Relaxed surfaces of AgBi2F12 (P-1)

Miller indices refer to the conventional cell with roughly a = 5.2 Å, b = 5.6 Å, c = 8.9 Å, alpha = 76.1°, beta = 88.9°, gamma = 65.1°. A slab's termination, or an adsorbate's site, needn't be the most stable one. Unless it was free, the lattice is the bulk crystal's, which may come from another functional.

A (001) slab (4 Ag, 8 Bi and 48 F atoms), relaxed in r2SCAN+D4:
60
Lattice="5.8348 0 0 -0.8116 8.8622 0 0 0 30.808" pbc="T T F"
F 0.58 0.838 7.199
F 3.092 5.269 7.199
F 4.244 2.642 7.926
F 0.92 7.073 7.926
F 1.532 3.362 8.787
Bi 3.34 4.159 8.796
F 4.043 7.793 8.787
Bi 0.017 8.59 8.796
F 2.545 0.646 9.281
F 5.056 5.077 9.281
F -0.029 1.148 10.073
F 2.483 5.579 10.073
F 3.68 3.155 10.613
F 0.356 7.586 10.613
Ag 3.996 1.148 11.162
Ag 0.673 5.579 11.162
F 0.99 3.574 11.719
F 3.501 8.005 11.719
F 2.189 1.143 12.251
F 4.7 5.574 12.251
F 5.455 1.649 13.016
F 2.132 6.08 13.016
Bi 1.33 2.56 13.531
F 3.133 3.359 13.524
Bi 3.841 6.991 13.531
F -0.19 7.79 13.524
F 0.424 4.087 14.396
F 2.936 8.518 14.396
F 1.556 1.385 15.089
F 4.068 5.816 15.089
F 4.583 2.064 15.719
F 1.26 6.495 15.719
F 2.392 3.793 16.412
F 4.903 8.224 16.412
F 3.006 0.09 17.284
Bi 4.809 0.889 17.277
F -0.317 4.521 17.284
Bi 1.486 5.32 17.277
F 0.684 1.8 17.792
F 3.195 6.231 17.792
F 3.951 2.306 18.557
F 0.627 6.737 18.557
F 1.826 4.306 19.089
F 4.338 8.737 19.089
Ag 2.143 2.301 19.646
Ag 4.654 6.732 19.646
F 2.46 0.294 20.195
F 4.971 4.725 20.195
F 0.333 2.301 20.735
F 2.845 6.732 20.735
F 3.594 2.802 21.527
F 0.271 7.234 21.527
F 4.607 0.087 22.021
Bi 5.311 3.721 22.012
F 1.284 4.518 22.021
Bi 1.988 8.152 22.012
F 1.895 0.807 22.883
F 4.407 5.238 22.883
F 5.559 2.611 23.609
F 2.236 7.042 23.609

A (101) slab (6 Ag, 12 Bi and 72 F atoms), relaxed in r2SCAN+D4:
90
Lattice="11.0776 0 0 5.5266 10.0881 0 0 0 25.9391" pbc="T T F"
F 3.856 1.765 7.253
F 9.394 1.765 7.253
F 9.033 6.671 7.252
F 14.573 6.671 7.252
F 5.813 8.177 8.084
F 11.351 8.177 8.084
F 5.833 3.391 8.256
F 11.372 3.391 8.256
F 8.587 9.304 8.419
F 14.126 9.304 8.419
F 3.149 4.084 8.521
F 8.688 4.084 8.521
Bi 9.604 7.68 8.854
Bi 15.143 7.68 8.854
Bi 4.199 2.337 9.1
Bi 9.738 2.337 9.099
Ag 6.898 5.003 9.059
Ag 12.437 5.003 9.059
F 5.307 0.759 9.507
F 10.846 0.759 9.507
F 5.084 5.956 9.501
F 10.623 5.956 9.5
F 7.965 6.715 9.726
F 13.504 6.715 9.726
F 2.469 1.739 9.853
F 8.008 1.739 9.853
F 4.727 3.355 10.709
F 10.266 3.355 10.708
F 9.998 8.302 10.714
F 15.536 8.303 10.714
F 7.219 9.216 11.151
F 12.758 9.216 11.151
F 7.458 4.28 11.296
F 12.997 4.28 11.296
F 3.923 0.779 12.107
F 9.462 0.779 12.107
F 3.884 5.865 12.339
F 9.423 5.865 12.339
F 1.076 1.768 12.381
F 6.614 1.768 12.381
F 6.76 6.589 12.496
F 12.299 6.589 12.496
Bi 2.161 0.175 12.758
Bi 7.7 0.175 12.758
Ag 4.964 7.569 12.97
Ag 10.502 7.569 12.97
Bi 7.778 4.875 13.182
Bi 13.317 4.875 13.181
F 8.706 8.55 13.443
F 14.245 8.55 13.443
F 3.325 3.283 13.558
F 8.864 3.283 13.558
F 6.043 9.274 13.6
F 11.582 9.274 13.6
F 6.016 4.272 13.832
F 11.555 4.272 13.832
F 2.481 0.771 14.643
F 8.02 0.771 14.643
F 8.246 5.923 14.788
F 13.785 5.923 14.788
F 5.213 1.696 15.231
F 10.751 1.696 15.23
F 5.468 6.836 15.225
F 11.007 6.836 15.225
F 1.931 3.312 16.086
F 7.47 3.312 16.086
F 7.501 8.423 16.213
F 13.039 8.423 16.213
F 4.632 4.292 16.432
F 10.171 4.292 16.432
F 10.382 9.183 16.439
F 15.921 9.183 16.438
Bi 5.741 2.714 16.84
Bi 11.279 2.714 16.839
Ag 3.041 0.048 16.88
Ag 8.58 0.047 16.88
Bi 5.861 7.459 17.085
Bi 11.4 7.459 17.085
F 1.252 0.967 17.418
F 6.791 0.967 17.418
F 6.878 5.835 17.52
F 12.417 5.835 17.52
F 4.106 1.66 17.683
F 9.645 1.66 17.683
F 4.115 6.962 17.855
F 9.654 6.962 17.855
F 6.084 3.285 18.686
F 11.622 3.285 18.686
F 6.432 8.468 18.687
F 11.971 8.468 18.687

A (100) slab (6 Ag, 12 Bi and 72 F atoms), relaxed in r2SCAN+D4:
90
Lattice="8.761 0 0 -2.5614 10.7774 0 0 0 29.7862" pbc="T T F"
F 1.611 0.788 7.196
F 0.331 6.177 7.196
F 0.111 2.452 8.824
F 3.069 2.619 8.825
F -1.17 7.841 8.824
F 1.788 8.008 8.825
Bi 1.769 1.171 9.115
Bi 0.489 6.56 9.115
F -1.044 5.116 9.328
F -2.325 10.504 9.328
F 4.783 4.917 9.392
F 3.502 10.306 9.392
F 1.754 5.079 9.473
F 0.474 10.467 9.473
Ag 7.543 3.248 10.231
Ag 6.263 8.636 10.231
F 4.599 1.491 10.981
F 1.452 1.589 11.02
F 3.319 6.88 10.981
F 0.172 6.978 11.02
F 7.328 1.353 11.088
F 6.048 6.742 11.088
Bi 4.498 5.326 11.3
Bi 3.217 10.715 11.3
F 6.108 4.015 11.579
F 4.827 9.404 11.579
F 3.18 3.93 11.711
F 1.899 9.318 11.711
F 0.32 4.145 11.876
F -0.961 9.534 11.876
F 6.052 0.343 13.243
F 4.771 5.732 13.243
F 3.173 0.554 13.431
F 1.892 5.943 13.431
F 0.256 0.456 13.541
F -1.025 5.844 13.541
Bi 0.581 4.531 13.822
Bi -0.7 9.92 13.823
F 7.791 3.118 14.005
F 6.51 8.507 14.005
F 4.828 2.898 14.054
F 1.806 3.01 14.117
F 3.547 8.286 14.054
F 0.525 8.399 14.117
Ag 7.586 1.224 14.893
Ag 6.306 6.613 14.893
F 3.325 4.827 15.669
F 0.303 4.94 15.733
F 2.044 10.216 15.669
F -0.978 10.328 15.732
F 6.101 4.719 15.781
F 4.82 10.107 15.781
Bi 4.55 3.306 15.964
Bi 3.269 8.695 15.964
F 6.155 1.993 16.245
F 4.875 7.382 16.245
F 3.239 1.895 16.356
F 1.958 7.283 16.356
F 0.36 2.105 16.543
F -0.921 7.494 16.543
F 4.811 3.692 17.91
F 3.53 9.081 17.91
F 1.951 3.908 18.076
F 0.67 9.296 18.076
F 7.784 3.822 18.208
F 6.503 9.211 18.208
Bi 0.633 2.511 18.486
Bi -0.648 7.899 18.486
F 7.844 1.096 18.699
F 6.563 6.484 18.699
F 4.959 0.86 18.767
F 1.812 0.958 18.805
F 3.678 6.248 18.767
F 0.531 6.346 18.805
Ag 6.348 4.59 19.555
Ag 5.068 9.978 19.555
F 3.376 2.759 20.313
F 2.096 8.147 20.313
F 0.348 2.92 20.395
F -0.933 8.309 20.394
F 6.175 2.721 20.458
F 4.894 8.11 20.458
Bi 4.642 1.277 20.671
Bi 3.361 6.666 20.671
F 2.062 5.218 20.961
F 5.02 5.385 20.962
F 0.781 10.607 20.961
F 3.739 10.774 20.962
F 4.8 1.661 22.59
F 3.519 7.049 22.591

A (10-2) slab (8 Ag, 16 Bi and 96 F atoms), relaxed in r2SCAN+D4:
120
Lattice="11.0776 0 0 -4.9758 12.0478 0 0 0 32.4527" pbc="T T F"
F 2.363 7.381 7.305
F 7.902 7.381 7.305
F 0.966 9.863 7.729
F 6.505 9.863 7.729
F -0.454 7.372 8.322
F 5.085 7.372 8.322
Bi 1.288 8.203 8.726
Bi 6.827 8.203 8.726
F -2.61 9.247 9.571
F 2.929 9.247 9.571
F 1.796 6.847 10.078
F 7.335 6.847 10.078
F 0.257 9.173 10.307
F 5.796 9.173 10.307
F 0.334 3.921 10.539
F 5.873 3.92 10.54
F -1.018 6.411 11.016
F 4.521 6.411 11.016
Ag -1.526 8.779 11.294
Ag 4.013 8.778 11.294
F 3.08 3.937 11.521
F 8.618 3.937 11.521
Bi -0.709 4.699 12.004
Bi 4.83 4.699 12.004
F -3.312 8.492 12.352
F 2.226 8.492 12.352
F 0.743 10.867 12.556
F 6.282 10.867 12.556
F 0.941 5.712 12.801
F 6.48 5.712 12.801
F -0.448 8.479 13.097
F 5.091 8.479 13.097
F -0.248 3.318 13.342
F 5.29 3.318 13.342
F -1.723 5.717 13.545
F 3.816 5.717 13.545
F 3.854 0.607 13.794
F 9.393 0.607 13.794
Bi 1.201 9.49 13.89
Bi 6.74 9.49 13.89
F 2.497 3.059 14.266
F 8.036 3.059 14.266
F -2.561 10.256 14.308
F 2.978 10.256 14.308
Ag 2.02 5.416 14.593
Ag 7.559 5.416 14.593
F 1.039 0.624 14.775
F 6.578 0.624 14.775
F 1.53 7.77 14.864
F 7.069 7.77 14.864
Bi 2.806 1.354 15.275
Bi 8.345 1.354 15.275
F 0.157 10.214 15.391
F 5.696 10.214 15.391
F 0.229 5.134 15.663
F 5.768 5.134 15.663
F -1.229 7.533 15.814
F 4.31 7.533 15.814
F 4.45 2.38 16.063
F 9.989 2.38 16.063
F 3.102 5.151 16.39
F 8.641 5.151 16.39
F -1.734 12.045 16.639
F 3.805 12.045 16.639
F 1.784 2.397 16.79
F 7.323 2.397 16.79
F -3.12 9.365 17.061
F 2.419 9.365 17.061
Bi -0.792 6.177 17.178
Bi 4.746 6.177 17.178
F -4.493 11.809 17.589
F 1.046 11.809 17.589
F 0.975 6.907 17.678
F 6.514 6.907 17.678
Ag -0.006 2.115 17.86
Ag 5.532 2.115 17.86
F -0.401 9.323 18.145
F 5.138 9.323 18.145
F -0.484 4.472 18.187
F 5.055 4.471 18.187
Bi -4.163 10.089 18.562
Bi 1.375 10.089 18.562
F -1.841 6.924 18.659
F 3.698 6.924 18.659
F 3.737 1.814 18.908
F 9.275 1.814 18.908
F 2.262 4.213 19.11
F 7.801 4.213 19.111
F -2.514 11.099 19.356
F 3.024 11.099 19.356
F 1.073 1.819 19.652
F 6.611 1.819 19.652
F 1.833 8.712 19.897
F 7.372 8.712 19.897
F 0.35 11.086 20.101
F 5.889 11.086 20.101
Bi 2.723 2.832 20.448
Bi 8.261 2.832 20.449
F -1.066 3.594 20.932
F 4.472 3.594 20.932
Ag -1.437 10.8 21.158
Ag 4.102 10.8 21.158
F 3.031 1.12 21.436
F 8.57 1.119 21.436
F 1.68 3.611 21.913
F 7.219 3.61 21.914
F -3.219 10.406 22.146
F 2.32 10.406 22.146
F 0.217 0.684 22.375
F 5.756 0.684 22.375
F -0.352 10.332 22.882
F 5.187 10.332 22.882
Bi -4.251 11.375 23.727
Bi 1.288 11.376 23.727
F 2.468 0.159 24.13
F 8.007 0.159 24.13
F -3.929 9.716 24.724
F 1.61 9.716 24.724
F 10.728 0.15 25.148
F 5.19 0.15 25.148

A (10-1) slab (6 Ag, 12 Bi and 72 F atoms), relaxed in r2SCAN+D4:
90
Lattice="9.4492 0 0 1.7292 10.9418 0 0 0 30.3107" pbc="T T F"
F 2.298 0.072 7.176
F 3.162 5.543 7.176
F 4.951 1.057 7.715
F 5.816 6.527 7.715
F 5.007 3.803 8.634
F 5.872 9.274 8.634
Bi 3.501 0.196 8.721
Bi 4.366 5.667 8.721
F 2.495 2.017 9.124
F 3.359 7.487 9.124
F 2.735 4.88 9.827
F 3.6 10.351 9.827
F 4.334 0.562 10.481
F 5.199 6.033 10.481
Ag 2.445 3.121 10.895
Ag 3.31 8.591 10.895
F 8.996 0.262 11.33
F 9.86 5.733 11.33
F 4.811 3.249 11.47
F 5.675 8.72 11.47
F 7.46 4.219 11.87
F 8.324 9.69 11.87
F 2.038 1.374 11.98
F 2.903 6.845 11.98
F 2.242 4.243 12.68
F 3.107 9.714 12.68
F 6.68 1.489 12.791
F 7.545 6.96 12.791
Bi 6.098 3.367 12.997
Bi 6.963 8.838 12.997
Bi 0.419 0.59 13.067
Bi 1.283 6.061 13.067
F 9.291 2.479 13.19
F 10.156 7.95 13.19
F 5.139 5.187 13.379
F 6.003 10.658 13.379
F 4.458 2.594 14.066
F 5.322 8.065 14.066
F 9.383 5.212 14.217
F 10.247 10.683 14.217
F 1.722 0.717 14.584
F 2.586 6.188 14.584
F 6.954 3.677 14.748
F 7.818 9.148 14.748
Ag 4.065 0.839 15.155
Ag 4.929 6.309 15.155
F 2.04 3.471 15.563
F 2.905 8.942 15.563
F 6.407 0.96 15.727
F 7.272 6.431 15.727
F 9.06 1.936 16.094
F 9.925 7.407 16.094
F 4.536 4.554 16.245
F 5.4 10.025 16.245
F 3.855 1.961 16.932
F 4.72 7.432 16.932
F 9.151 4.669 17.12
F 10.016 10.14 17.12
Bi 7.711 1.087 17.243
Bi 8.575 6.558 17.243
Bi 2.896 3.781 17.314
Bi 3.76 9.252 17.314
F 1.449 0.188 17.519
F 2.314 5.659 17.519
F 6.751 2.905 17.631
F 7.616 8.376 17.631
F 6.091 0.304 18.33
F 6.955 5.774 18.33
F 1.534 2.929 18.441
F 2.399 8.4 18.441
F 4.183 3.899 18.84
F 5.047 9.37 18.84
F 8.583 1.415 18.98
F 9.447 6.886 18.98
Ag 6.549 4.027 19.416
Ag 7.413 9.498 19.416
F 3.795 1.115 19.83
F 4.659 6.586 19.83
F 6.259 2.268 20.483
F 7.123 7.739 20.483
F 6.499 5.132 21.187
F 7.363 10.602 21.187
Bi 4.628 1.481 21.589
Bi 5.492 6.952 21.589
F 3.986 3.345 21.677
F 4.851 8.816 21.677
F 3.178 0.621 22.595
F 4.043 6.091 22.595
F 5.831 1.605 23.135
F 6.696 7.076 23.135
